Relaxed structures: RbTlS

In RbTlS, a fraction x of the Rb atoms was replaced by K. Every composition used one cell of 12 atoms with 4 of these sites, and the atoms and the lattice relaxed.

RbTlS (P3m1), relaxed in LDA (VASP):
{"group": "P3m1", "cell": {"a": 4.188, "c": 6.18}, "sites": [["Rb", "1b", "1/3", "2/3", 0.9862], ["S", "1c", "2/3", "1/3", 0.3051], ["Tl", "1a", 0, 0, 0.5328]]}

RbTlS (P3m1), relaxed in BEEF-vdW (VASP):
{"group": "P3m1", "cell": {"a": 4.517, "c": 6.365}, "sites": [["Rb", "1a", 0, 0, 0.0017], ["S", "1c", "2/3", "1/3", 0.6987], ["Tl", "1b", "1/3", "2/3", 0.4755]]}

RbTlS (P3m1), relaxed in r2SCAN+D3(BJ) (our DFT code):
{"group": "P3m1", "cell": {"a": 4.286, "c": 6.314}, "sites": [["Rb", "1a", 0, 0, 0.012], ["S", "1c", "2/3", "1/3", 0.6949], ["Tl", "1b", "1/3", "2/3", 0.4691]]}

KRb3Tl4S4 (P3m1), relaxed in PBEsol (our DFT code):
{"group": "P3m1", "cell": {"a": 8.519, "c": 6.237}, "sites": [["K", "1a", 0, 0, 0.0037], ["Rb", "3d", 0.5031, 0.0062, 0.989], ["S", "1c", "2/3", "1/3", 0.3232], ["S", "3d", 0.1655, 0.3311, 0.2953], ["Tl", "1b", "1/3", "2/3", 0.5215], ["Tl", "3d", 0.3232, 0.1616, 0.5317]]}

KRb3Tl4S4 (P3m1), relaxed in BEEF-vdW (VASP):
{"group": "P3m1", "cell": {"a": 8.996, "c": 6.297}, "sites": [["K", "1a", 0, 0, 0.0115], ["Rb", "3d", 0.5034, 0.0068, 0.9954], ["S", "1c", "2/3", "1/3", 0.3219], ["S", "3d", 0.1652, 0.3305, 0.2911], ["Tl", "1b", "1/3", "2/3", 0.5173], ["Tl", "3d", 0.3233, 0.1616, 0.5287]]}

KRb3Tl4S4 (P3m1), relaxed in LDA (CP2K):
{"group": "P3m1", "cell": {"a": 8.406, "c": 6.085}, "sites": [["K", "1a", 0, 0, 0.0022], ["Rb", "3d", 0.5036, 0.0073, 0.0174], ["S", "1c", "2/3", "1/3", 0.672], ["S", "3d", 0.1655, 0.331, 0.7051], ["Tl", "1b", "1/3", "2/3", 0.4739], ["Tl", "3d", 0.3214, 0.1607, 0.4626]]}

RbKTl2S2 (Pm), relaxed in r2SCAN (our DFT code):
{"group": "Pm", "cell": {"a": 6.236, "b": 4.293, "c": 7.455, "beta": 90.1}, "sites": [["K", "1b", 0.0023, 0.5, 0.4933], ["Rb", "1a", 0.9854, 0, 0.0056], ["S", "1a", 0.2858, 0, 0.6639], ["S", "1b", 0.3141, 0.5, 0.1694], ["Tl", "1a", 0.5358, 0, 0.3443], ["Tl", "1b", 0.5248, 0.5, 0.8235]]}

RbKTl2S2 (Pm), relaxed in PBEsol (our DFT code):
{"group": "Pm", "cell": {"a": 6.184, "b": 4.238, "c": 7.348, "beta": 90.07}, "sites": [["K", "1b", 0.0013, 0.5, 0.4941], ["Rb", "1a", 0.9862, 0, 0.0055], ["S", "1a", 0.2866, 0, 0.6641], ["S", "1b", 0.3133, 0.5, 0.1689], ["Tl", "1a", 0.5355, 0, 0.3436], ["Tl", "1b", 0.5252, 0.5, 0.8238]]}

RbKTl2S2 (Pm), relaxed in LDA (VASP):
{"group": "Pm", "cell": {"a": 6.058, "b": 4.15, "c": 7.199, "beta": 90.09}, "sites": [["K", "1b", 0.9949, 0.5, 0.4932], ["Rb", "1a", 0.981, 0, 0.0061], ["S", "1a", 0.2856, 0, 0.6641], ["S", "1b", 0.3156, 0.5, 0.1689], ["Tl", "1a", 0.5411, 0, 0.3453], ["Tl", "1b", 0.53, 0.5, 0.8224]]}

RbKTl2S2 (Pm), relaxed in BEEF-vdW (VASP):
{"group": "Pm", "cell": {"a": 6.237, "b": 4.472, "c": 7.76, "beta": 90.11}, "sites": [["K", "1b", 0.009, 0.5, 0.4933], ["Rb", "1a", 0.9922, 0, 0.0059], ["S", "1a", 0.2814, 0, 0.6637], ["S", "1b", 0.3109, 0.5, 0.1696], ["Tl", "1a", 0.5332, 0, 0.3436], ["Tl", "1b", 0.5215, 0.5, 0.8239]]}

RbKTl2S2 (Pm), relaxed in r2SCAN+D3(BJ) (our DFT code):
{"group": "Pm", "cell": {"a": 6.171, "b": 4.247, "c": 7.378, "beta": 90.04}, "sites": [["K", "1b", 0.9976, 0.5, 0.4929], ["Rb", "1a", 0.9821, 0, 0.0066], ["S", "1a", 0.2847, 0, 0.664], ["S", "1b", 0.3162, 0.5, 0.1691], ["Tl", "1a", 0.5394, 0, 0.3455], ["Tl", "1b", 0.5282, 0.5, 0.8219]]}

K3RbTl4S4 (P3m1), relaxed in PBEsol (our DFT code):
{"group": "P3m1", "cell": {"a": 8.44, "c": 6.137}, "sites": [["K", "3d", 0.1639, 0.3279, 0.9988], ["Rb", "1c", "2/3", "1/3", 0.9834], ["S", "1b", "1/3", "2/3", 0.2778], ["S", "3d", 0.3309, 0.1654, 0.3042], ["Tl", "1a", 0, 0, 0.5395], ["Tl", "3d", 0.0099, 0.5049, 0.5289]]}

K3RbTl4S4 (P3m1), relaxed in BEEF-vdW (VASP):
{"group": "P3m1", "cell": {"a": 8.906, "c": 6.18}, "sites": [["K", "3d", 0.1636, 0.3272, 0.006], ["Rb", "1c", "2/3", "1/3", 0.9889], ["S", "1b", "1/3", "2/3", 0.2715], ["S", "3d", 0.3303, 0.1652, 0.3008], ["Tl", "1a", 0, 0, 0.538], ["Tl", "3d", 0.0098, 0.5049, 0.5259]]}

K3RbTl4S4 (P3m1), relaxed in LDA (CP2K):
{"group": "P3m1", "cell": {"a": 8.327, "c": 5.976}, "sites": [["K", "3d", 0.1635, 0.327, 0.9929], ["Rb", "1c", "2/3", "1/3", 0.977], ["S", "1b", "1/3", "2/3", 0.2743], ["S", "3d", 0.3307, 0.1653, 0.3056], ["Tl", "1a", 0, 0, 0.5463], ["Tl", "3d", 0.0117, 0.5058, 0.5345]]}

KTlS (P3m1), relaxed in BEEF-vdW (VASP):
{"group": "P3m1", "cell": {"a": 4.428, "c": 6.126}, "sites": [["K", "1a", 0, 0, 0.9973], ["S", "1c", "2/3", "1/3", 0.7093], ["Tl", "1b", "1/3", "2/3", 0.4693]]}
